Relaxed structures: Fd-3m LaRh2(110) on I-42d CuAlSe2(110)

2 cells of LaRh2(110) on 2 of CuAlSe2(110), with [001] along [1-10]; the film is strained by +3.4% and +2.1% in the plane and −2.6% along its normal. The learned potential PET-MAD placed the film on the substrate, for up to three pairs of terminations. DFT then relaxed up to 6 Å on each side of the interface, with the rest of the substrate held and the rest of the film rigid, and the same atoms of each slab alone.

The interface (24 Al, 24 Cu, 20 La, 40 Rh and 48 Se atoms), relaxed in r2SCAN+rVV10:
156
Lattice="4.59 6.4109 0 -8.9543 6.4109 0 0 0 50.4" pbc="T T F"
Se -3.34 2.434 7.348
Se -5.522 8.845 7.348
Se -7.859 5.699 7.743
Se -1.087 5.699 7.743
Cu -1.486 3.404 8.354
Al -5.881 6.84 8.388
Al 0.891 6.84 8.388
Cu -3.668 9.815 8.354
Cu -6.414 9.324 9.49
Cu 0.358 9.324 9.49
Se -4.434 5.476 9.68
Se 2.338 5.476 9.68
Al -2.228 6.397 9.695
Al 4.544 6.397 9.695
Se 0.108 2.388 9.751
Se -2.075 8.799 9.751
Cu -5.559 6.386 11.604
Cu 1.213 6.386 11.604
Se -3.317 2.397 11.685
Al -1.056 3.22 11.661
Se -1.074 5.612 11.676
Se -5.499 8.808 11.685
Al -3.239 9.631 11.661
Se -3.256 12.023 11.676
Cu 0 0 13.639
Se 0.033 2.411 13.632
Al -4.477 3.205 13.639
Al 2.295 3.205 13.639
Se -4.454 5.603 13.648
Se 2.318 5.603 13.648
Cu -2.182 6.411 13.639
Se -2.149 8.822 13.632
Cu -1.091 3.205 15.611
Se -7.83 5.616 15.619
Se -1.058 5.616 15.619
Al -5.568 6.411 15.611
Al 1.204 6.411 15.611
Se -5.545 8.809 15.603
Se 1.227 8.809 15.603
Cu -3.273 9.616 15.611
Al 0 0 17.582
Se 0.023 2.397 17.59
Cu -4.477 3.206 17.582
Cu 2.295 3.205 17.582
Se -4.444 5.616 17.574
Se 2.328 5.616 17.574
Al -2.182 6.411 17.582
Se -2.159 8.809 17.59
Se -1.068 5.603 19.545
Se -3.25 12.014 19.545
Se -3.353 2.411 19.561
Al -1.091 3.205 19.553
Cu -5.568 6.411 19.553
Cu 1.204 6.411 19.553
Se -5.535 8.822 19.561
Al -3.273 9.616 19.553
Cu 0 0 21.524
Se 0.033 2.411 21.516
Al -4.477 3.206 21.524
Al 2.295 3.205 21.524
Se -4.454 5.603 21.532
Se 2.318 5.603 21.532
Cu -2.182 6.411 21.524
Se -2.149 8.822 21.516
Cu -1.091 3.205 23.495
Se -7.83 5.616 23.503
Se -1.058 5.616 23.503
Al -5.568 6.411 23.495
Al 1.204 6.411 23.495
Se -5.545 8.809 23.487
Se 1.227 8.809 23.487
Cu -3.273 9.616 23.495
Al -0.027 0.032 25.428
Cu 2.274 3.234 25.447
Se -2.049 8.788 25.386
Se 0.008 2.418 25.467
Se -4.416 5.595 25.456
Se 2.297 5.642 25.482
Al -2.165 6.405 25.467
Cu -4.373 3.192 25.571
Al -3.343 9.532 27.232
Se -7.743 5.561 27.288
Se -5.582 8.858 27.404
Al -1.117 3.107 27.475
Se -1.077 5.57 27.466
Cu -5.38 6.493 27.498
Cu 1.252 6.534 27.476
Se -3.403 2.504 27.717
Cu 4.165 6.346 28.834
Cu -2.957 6.396 28.801
Se -2.394 8.672 29.231
Se 0.144 2.312 29.393
Se 2.086 5.379 29.388
Se -4.868 5.334 29.554
Al -3.157 3.277 30.155
Al -7.565 6.454 30.449
La -5.329 9.379 30.379
La -0.552 6.325 30.786
Rh -0.969 3.558 31.295
Rh -3.06 5.379 31.458
Rh -5.393 6.833 31.473
La 3.003 6.923 31.709
Rh 1.357 2.138 31.84
La -1.627 9.982 31.751
Rh -3.365 2.792 32.581
Rh 1.186 4.638 32.721
Rh -3.203 7.732 32.729
Rh -7.803 5.968 32.78
Rh 3.519 5.339 34.123
La -4.881 5.42 34.125
La -1.479 5.397 34.071
Rh 1.276 6.976 34.087
Rh -0.932 8.509 34.099
La -5.93 8.715 34.065
La -0.399 2.202 34.187
Rh -3.222 10.117 34.155
Rh -3.251 3.01 35.289
Rh 1.231 4.565 35.352
Rh -7.716 6.185 35.368
Rh -3.212 7.696 35.356
Rh 1.243 2.167 36.694
Rh -0.996 3.76 36.694
Rh -3.234 5.372 36.694
La 2.974 6.947 36.694
Rh -5.473 6.966 36.694
La -0.38 6.993 36.695
La -4.857 10.198 36.695
La -1.503 10.153 36.694
Rh -3.264 2.966 38.008
Rh 1.268 4.567 38.008
Rh -7.741 6.172 38.008
Rh -3.209 7.773 38.008
La -0.477 2.133 39.369
La -4.954 5.338 39.369
La -1.526 5.399 39.369
Rh 3.538 5.364 39.389
Rh 1.299 6.972 39.387
La -6.003 8.604 39.369
Rh -0.939 8.57 39.389
Rh -3.178 10.178 39.387
Rh -3.306 2.901 40.631
Rh 1.311 4.629 40.627
Rh -7.783 6.106 40.631
Rh -3.166 7.835 40.627
Rh 1.242 2.161 41.844
Rh -0.995 3.76 41.846
Rh -3.235 5.366 41.844
Rh -5.472 6.966 41.846
La -0.513 6.813 42.37
La 3.098 7.131 42.369
La -4.99 10.018 42.37
La -1.379 10.336 42.369
Rh -3.274 2.952 43.1
Rh 1.287 4.581 43.098
Rh -7.752 6.158 43.1
Rh -3.19 7.786 43.098

The strained slab of Fd-3m LaRh2(110) alone (20 La and 40 Rh atoms), relaxed in r2SCAN+rVV10:
60
Lattice="4.59 6.4109 0 -8.9543 6.4109 0 0 0 25.6" pbc="T T F"
La -0.759 6.916 7.045
La 2.944 7.364 7.003
La -5.272 10.114 7.027
La -1.588 10.525 7.036
Rh 0.979 2.15 7.285
Rh -1.103 3.977 7.288
Rh -3.485 5.376 7.29
Rh -5.572 7.185 7.289
Rh -3.337 2.9 8.233
Rh 1.299 4.627 8.226
Rh -7.802 6.088 8.232
Rh -3.184 7.832 8.237
Rh 3.536 5.349 9.534
Rh 1.299 6.952 9.529
Rh -0.944 8.548 9.541
Rh -3.183 10.153 9.546
La -0.419 2.148 9.742
La -1.539 5.308 9.735
La -4.887 5.354 9.731
La -6.016 8.511 9.736
Rh -3.268 2.914 10.875
Rh 1.293 4.562 10.872
Rh -7.747 6.124 10.876
Rh -3.186 7.761 10.878
Rh 1.257 2.133 12.235
Rh -0.982 3.727 12.235
Rh -3.22 5.338 12.235
Rh -5.459 6.932 12.235
La 2.989 6.914 12.235
La -0.366 6.959 12.236
La -1.489 10.119 12.235
La -4.843 10.165 12.236
Rh -3.249 2.933 13.548
Rh 1.283 4.534 13.548
Rh -7.726 6.138 13.548
Rh -3.195 7.739 13.548
La -0.463 2.099 14.91
La -4.94 5.305 14.91
Rh 3.553 5.331 14.93
La -1.512 5.365 14.91
Rh 1.313 6.939 14.928
Rh -0.924 8.536 14.93
La -5.989 8.57 14.91
Rh -3.164 10.144 14.928
Rh -3.291 2.867 16.171
Rh 1.326 4.596 16.167
Rh -7.768 6.073 16.171
Rh -3.151 7.801 16.167
Rh 1.256 2.127 17.384
Rh -0.981 3.727 17.386
Rh -3.221 5.333 17.384
Rh -5.458 6.932 17.386
La -0.499 6.779 17.911
La 3.112 7.098 17.91
La -4.976 9.985 17.911
La -1.365 10.303 17.91
Rh -3.26 2.919 18.64
Rh 1.301 4.547 18.638
Rh -7.737 6.124 18.64
Rh -3.176 7.753 18.638

The interface (24 Al, 24 Cu, 20 La, 40 Rh and 48 Se atoms), relaxed in r2SCAN+rVV10:
156
Lattice="4.59 6.4109 0 -8.9543 6.4109 0 0 0 50.4" pbc="T T F"
Se -3.34 2.434 7.564
Se -5.522 8.845 7.564
Se -7.859 5.699 7.959
Se -1.087 5.699 7.959
Cu -1.486 3.404 8.57
Al -5.881 6.84 8.604
Al 0.891 6.84 8.604
Cu -3.668 9.815 8.57
Cu -6.414 9.324 9.707
Cu 0.358 9.324 9.707
Se -4.434 5.476 9.896
Se 2.338 5.476 9.896
Al -2.228 6.397 9.911
Al 4.544 6.397 9.911
Se 0.108 2.388 9.967
Se -2.075 8.799 9.967
Cu -5.559 6.386 11.819
Cu 1.213 6.386 11.819
Se -3.317 2.397 11.901
Al -1.056 3.22 11.877
Se -1.074 5.612 11.892
Se -5.499 8.808 11.901
Al -3.239 9.631 11.877
Se -3.256 12.023 11.892
Se 0.033 2.411 13.847
Se -2.149 8.822 13.847
Cu 0 0 13.855
Al -4.477 3.205 13.855
Al 2.295 3.205 13.855
Se -4.454 5.603 13.863
Se 2.318 5.603 13.863
Cu -2.182 6.411 13.855
Cu -1.091 3.205 15.827
Se -7.83 5.616 15.835
Se -1.058 5.616 15.835
Al -5.568 6.411 15.827
Al 1.204 6.411 15.827
Se -5.545 8.809 15.819
Se 1.227 8.809 15.819
Cu -3.273 9.616 15.827
Al 0 0 17.798
Se 0.023 2.397 17.806
Cu -4.477 3.206 17.798
Cu 2.295 3.205 17.798
Se -4.444 5.616 17.79
Se 2.328 5.616 17.79
Al -2.182 6.411 17.798
Se -2.159 8.809 17.806
Se -3.353 2.411 19.777
Al -1.091 3.205 19.769
Se -1.068 5.603 19.761
Cu -5.568 6.411 19.769
Cu 1.204 6.411 19.769
Se -5.535 8.822 19.777
Al -3.273 9.616 19.769
Se -3.25 12.014 19.761
Cu 0 0 21.74
Se 0.033 2.411 21.732
Al -4.477 3.206 21.74
Al 2.295 3.205 21.74
Se -4.454 5.603 21.748
Se 2.318 5.603 21.748
Cu -2.182 6.411 21.74
Se -2.149 8.822 21.732
Cu -1.091 3.205 23.711
Se -7.83 5.616 23.719
Se -1.058 5.616 23.719
Al -5.568 6.411 23.711
Al 1.204 6.411 23.711
Se -5.545 8.809 23.703
Se 1.227 8.809 23.703
Cu -3.273 9.616 23.711
Cu -0.035 9.662 25.545
Se 0.102 2.373 25.621
Se -4.44 5.623 25.667
Se 2.317 5.574 25.686
Al -2.169 6.399 25.72
Al 4.562 6.396 25.656
Se -2.247 8.791 25.721
Cu -6.577 9.558 25.783
Se 1.193 8.783 27.383
Al -1.147 3.165 27.479
Se -7.763 5.576 27.537
Cu -5.497 6.508 27.635
Se -1.042 5.572 27.709
Cu 1.265 6.388 27.723
Al -3.325 9.585 27.723
Se -5.603 8.887 27.9
Cu -8.698 6.621 29.444
Al -3.959 3.366 29.478
Se -0.232 2.64 29.61
Se -4.472 5.79 29.672
Se 2.494 6.004 29.73
Se -1.914 9.207 29.659
Cu -2.067 5.128 29.912
Al -6.822 8.293 30.106
Rh -6.588 6.069 31.012
Rh -2.292 2.847 31.129
Rh -2.444 7.356 31.147
Rh 2.101 4.104 31.157
La 0.257 6.61 31.859
La -4.14 9.848 31.984
La 3.904 6.854 32.285
La -0.595 9.99 32.418
Rh -2.358 5.098 32.538
Rh -0.083 3.519 32.59
Rh -4.559 6.741 32.607
Rh -6.828 8.269 32.605
Rh -2.469 2.654 33.72
Rh 2.26 4.309 33.735
Rh -6.934 5.814 33.66
Rh -2.256 7.545 33.746
La -0.586 5.15 34.953
Rh 2.184 6.713 34.992
La -5.064 8.336 35.007
Rh -0.05 8.317 35.019
Rh -2.296 9.92 35.027
Rh -4.519 11.535 34.98
La 0.425 1.927 35.084
La -4.019 5.153 35.092
Rh -2.377 2.705 36.331
Rh 2.158 4.309 36.331
Rh -6.854 5.91 36.331
Rh -2.319 7.515 36.331
Rh -0.108 3.5 37.645
Rh -2.346 5.112 37.645
Rh -4.585 6.706 37.645
La 0.508 6.733 37.646
La 3.863 6.687 37.645
Rh -6.823 8.317 37.645
La -3.969 9.938 37.646
La -0.615 9.893 37.645
Rh -2.388 2.682 39.003
Rh 2.177 4.325 39.005
Rh -6.865 5.887 39.003
Rh -2.3 7.531 39.005
La 0.461 1.929 40.137
La -4.016 5.135 40.137
La -0.672 5.076 40.14
La -5.15 8.282 40.14
Rh 2.191 6.711 40.334
Rh -0.052 8.316 40.337
Rh -2.286 9.916 40.334
Rh -4.529 11.521 40.337
Rh -2.399 2.662 41.642
Rh 2.188 4.345 41.645
Rh -6.876 5.867 41.642
Rh -2.289 7.551 41.645
Rh -0.108 3.507 42.626
Rh -2.35 5.1 42.622
Rh -4.585 6.712 42.626
Rh -6.827 8.305 42.622
La -0.548 0.578 42.881
La -5.025 3.783 42.881
La 0.308 6.505 42.851
La -4.169 9.71 42.851

The strained slab of Fd-3m LaRh2(110) alone (20 La and 40 Rh atoms), relaxed in r2SCAN+rVV10:
60
Lattice="4.59 6.4109 0 -8.9543 6.4109 0 0 0 25.6" pbc="T T F"
Rh -2.372 2.602 6.974
Rh 2.272 4.324 6.972
Rh -6.866 5.815 6.975
Rh -2.192 7.532 6.973
La 0.389 6.58 7.75
La 3.965 6.84 7.755
La -4.09 9.792 7.756
La -0.514 10.037 7.772
Rh -0.094 3.494 8.264
Rh -2.338 5.094 8.266
Rh -4.571 6.699 8.262
Rh -6.814 8.299 8.266
Rh -2.396 2.666 9.487
Rh 2.185 4.339 9.486
Rh -6.87 5.87 9.487
Rh -2.295 7.544 9.487
La 0.431 1.878 10.707
La -4.044 5.086 10.708
La -0.633 5.12 10.708
Rh 2.19 6.702 10.704
La -5.112 8.325 10.708
Rh -0.042 8.309 10.703
Rh -2.287 9.907 10.704
Rh -4.519 11.515 10.703
Rh -2.363 2.696 12.069
Rh 2.172 4.3 12.069
Rh -6.84 5.901 12.069
Rh -2.305 7.506 12.069
Rh -0.094 3.491 13.383
Rh -2.332 5.103 13.383
Rh -4.572 6.697 13.383
La 0.522 6.724 13.384
La 3.876 6.678 13.383
Rh -6.81 8.309 13.383
La -3.955 9.929 13.384
La -0.601 9.884 13.383
Rh -2.374 2.673 14.741
Rh 2.19 4.316 14.743
Rh -6.852 5.878 14.741
Rh -2.287 7.522 14.743
La 0.475 1.921 15.875
La -4.002 5.126 15.875
La -0.659 5.067 15.879
La -5.136 8.273 15.879
Rh 2.205 6.702 16.072
Rh -0.038 8.307 16.075
Rh -2.272 9.908 16.072
Rh -4.515 11.512 16.075
Rh -2.385 2.653 17.38
Rh 2.202 4.337 17.383
Rh -6.862 5.858 17.38
Rh -2.275 7.542 17.383
Rh -0.094 3.498 18.364
Rh -2.336 5.091 18.36
Rh -4.571 6.704 18.364
Rh -6.814 8.296 18.36
La -0.534 0.569 18.619
La -5.011 3.775 18.619
La 0.321 6.496 18.589
La -4.156 9.702 18.589

The interface (24 Al, 24 Cu, 20 La, 40 Rh and 48 Se atoms), relaxed in r2SCAN+rVV10:
156
Lattice="4.59 6.4109 0 -8.9543 6.4109 0 0 0 50.4" pbc="T T F"
Se -3.34 2.434 7.361
Se -5.522 8.845 7.361
Se -7.859 5.699 7.756
Se -1.087 5.699 7.756
Cu -1.486 3.404 8.367
Al -5.881 6.84 8.401
Al 0.891 6.84 8.401
Cu -3.668 9.815 8.367
Cu -6.414 9.324 9.504
Cu 0.358 9.324 9.504
Se -4.434 5.476 9.694
Se 2.338 5.476 9.694
Al -2.228 6.397 9.709
Al 4.544 6.397 9.709
Se 0.108 2.388 9.764
Se -2.075 8.799 9.764
Cu -5.559 6.386 11.617
Cu 1.213 6.386 11.617
Se -3.317 2.397 11.698
Al -1.056 3.22 11.674
Se -1.074 5.612 11.689
Se -5.499 8.808 11.698
Al -3.239 9.631 11.674
Se -3.256 12.023 11.689
Se 0.033 2.411 13.645
Se -2.149 8.822 13.645
Cu 0 0 13.653
Al -4.477 3.205 13.653
Al 2.295 3.205 13.653
Se -4.454 5.603 13.661
Se 2.318 5.603 13.661
Cu -2.182 6.411 13.653
Cu -1.091 3.205 15.624
Se -7.83 5.616 15.632
Se -1.058 5.616 15.632
Al -5.568 6.411 15.624
Al 1.204 6.411 15.624
Se -5.545 8.809 15.616
Se 1.227 8.809 15.616
Cu -3.273 9.616 15.624
Al 0 0 17.595
Se 0.023 2.397 17.603
Cu -4.477 3.206 17.595
Cu 2.295 3.205 17.595
Se -4.444 5.616 17.587
Se 2.328 5.616 17.587
Al -2.182 6.411 17.595
Se -2.159 8.809 17.603
Se -3.353 2.411 19.574
Al -1.091 3.205 19.566
Se -1.068 5.603 19.558
Cu -5.568 6.411 19.566
Cu 1.204 6.411 19.566
Se -5.535 8.822 19.574
Al -3.273 9.616 19.566
Se -3.25 12.014 19.558
Cu 0 0 21.537
Se 0.033 2.411 21.529
Al -4.477 3.206 21.537
Al 2.295 3.205 21.537
Se -4.454 5.603 21.546
Se 2.318 5.603 21.546
Cu -2.182 6.411 21.537
Se -2.149 8.822 21.529
Cu -1.091 3.205 23.509
Se -7.83 5.616 23.517
Se -1.058 5.616 23.517
Al -5.568 6.411 23.509
Al 1.204 6.411 23.509
Se -5.545 8.809 23.5
Se 1.227 8.809 23.5
Cu -3.273 9.616 23.509
Cu 2.113 3.194 25.363
Se 2.385 5.592 25.413
Al -2.254 6.403 25.416
Se -2.021 8.783 25.374
Al 0.025 0.108 25.477
Se -4.488 5.59 25.484
Se -0.135 2.493 25.632
Cu -4.313 3.137 25.672
Cu 1.172 6.637 27.119
Al -3.317 9.622 27.139
Se -1.047 5.703 27.327
Se -5.565 8.871 27.297
Se -3.243 11.961 27.371
Cu -5.57 6.514 27.582
Se -3.338 2.457 27.814
Al -0.982 3.264 27.892
Se 0.203 1.456 29.127
Se -4.207 5.352 29.109
Cu -2.152 6.863 29.066
Se 1.735 5.619 29.344
Se -2.38 9.247 29.345
Al -5.802 9.755 29.551
Rh 0.38 3.726 30.004
Al -0.066 8.402 30.025
Rh -4.709 7.503 30.144
Cu -4.357 11.966 30.098
La -2.231 4.775 31.279
Rh 0.288 6.307 31.267
Rh -4.064 9.765 31.366
La -1.639 1.396 31.466
La -5.898 4.793 31.461
Rh 2.547 4.689 31.556
Rh -2.068 7.761 31.569
La -7.118 7.923 31.642
Rh 0.306 8.867 32.519
Rh 0.214 3.912 32.744
Rh -4.385 7.218 32.746
Rh -4.226 12.013 32.813
Rh -2.084 3.189 33.993
Rh -4.292 4.803 34.027
Rh 0.14 1.591 34.134
La 1.785 6.348 34.109
La -1.561 6.392 34.102
La -2.529 9.572 34.051
Rh -6.559 6.351 34.157
La -5.89 9.629 34.169
Rh 0.157 4.029 35.331
Rh -4.279 7.237 35.335
Rh 0.236 8.815 35.308
Rh -4.253 12.016 35.411
La -1.548 1.609 36.681
La -6.025 4.815 36.681
La -2.671 4.771 36.682
Rh 2.42 4.789 36.681
Rh 0.19 6.395 36.68
La -7.149 7.976 36.682
Rh -2.057 7.995 36.681
Rh -4.287 9.601 36.68
Rh 0.147 3.975 37.965
Rh -4.331 7.18 37.965
Rh 0.22 8.811 38.032
Rh -4.257 12.017 38.032
La -1.544 6.351 39.326
La 1.877 6.401 39.26
La -6.021 9.556 39.326
La -2.6 9.607 39.26
Rh 0.18 1.605 39.379
Rh -2.109 3.237 39.374
Rh -4.297 4.81 39.379
Rh -6.586 6.443 39.374
Rh 0.176 4.019 40.544
Rh -4.301 7.225 40.544
Rh 0.243 8.84 40.67
Rh -4.234 12.046 40.67
Rh 2.441 4.852 41.73
Rh 0.236 6.43 41.731
Rh -2.036 8.057 41.73
Rh -4.241 9.635 41.731
La -1.492 1.701 41.894
La -5.969 4.906 41.894
La -2.264 5.348 42.562
La -6.742 8.554 42.562
Rh 0.111 3.948 43.053
Rh -4.366 7.153 43.053

The strained slab of Fd-3m LaRh2(110) alone (20 La and 40 Rh atoms), relaxed in r2SCAN+rVV10:
60
Lattice="4.59 6.4109 0 -8.9543 6.4109 0 0 0 26.88" pbc="T T F"
La -6.48 8.98 6.864
Rh 0.465 3.911 7.195
Rh -4.566 7.513 7.195
La -2.409 5.205 8.186
La -1.191 1.628 8.504
La -6.191 5.206 8.504
Rh 0.135 6.393 8.597
Rh -2.099 7.997 8.595
Rh 2.447 4.931 8.705
Rh -4.23 9.711 8.707
Rh 0.199 8.841 9.693
Rh 0.081 4.018 9.77
Rh -4.328 7.173 9.769
Rh -4.239 12.104 9.764
La -6.146 9.435 10.836
Rh -2.154 3.24 10.975
Rh -4.342 4.808 10.975
Rh 0.093 1.631 11.095
Rh -6.592 6.415 11.095
La -1.513 6.447 11.117
La 1.874 6.423 11.069
La -2.626 9.645 11.068
Rh 0.129 4.063 12.343
Rh -4.302 7.235 12.343
Rh 0.21 8.853 12.332
Rh -4.296 12.02 12.376
La -1.573 1.632 13.669
La -6.05 4.838 13.669
La -2.697 4.793 13.671
Rh 2.395 4.812 13.669
Rh 0.164 6.418 13.669
La -7.174 7.998 13.671
Rh -2.082 8.017 13.669
Rh -4.313 9.623 13.669
Rh 0.121 3.997 14.954
Rh -4.356 7.203 14.954
Rh 0.194 8.834 15.021
Rh -4.283 12.039 15.021
La 1.851 6.424 16.249
La -2.626 9.629 16.249
La -1.569 6.373 16.314
La -6.046 9.579 16.314
Rh 0.155 1.627 16.367
Rh -2.134 3.26 16.363
Rh -4.322 4.833 16.367
Rh -6.611 6.465 16.363
Rh 0.151 4.042 17.533
Rh -4.326 7.247 17.533
Rh 0.217 8.863 17.658
Rh -4.26 12.068 17.658
Rh 2.415 4.874 18.719
Rh 0.211 6.452 18.719
Rh -2.062 8.08 18.719
Rh -4.266 9.658 18.719
La -1.518 1.723 18.882
La -5.995 4.929 18.882
La -2.29 5.371 19.551
La -6.767 8.576 19.551
Rh 0.085 3.97 20.041
Rh -4.392 7.176 20.041
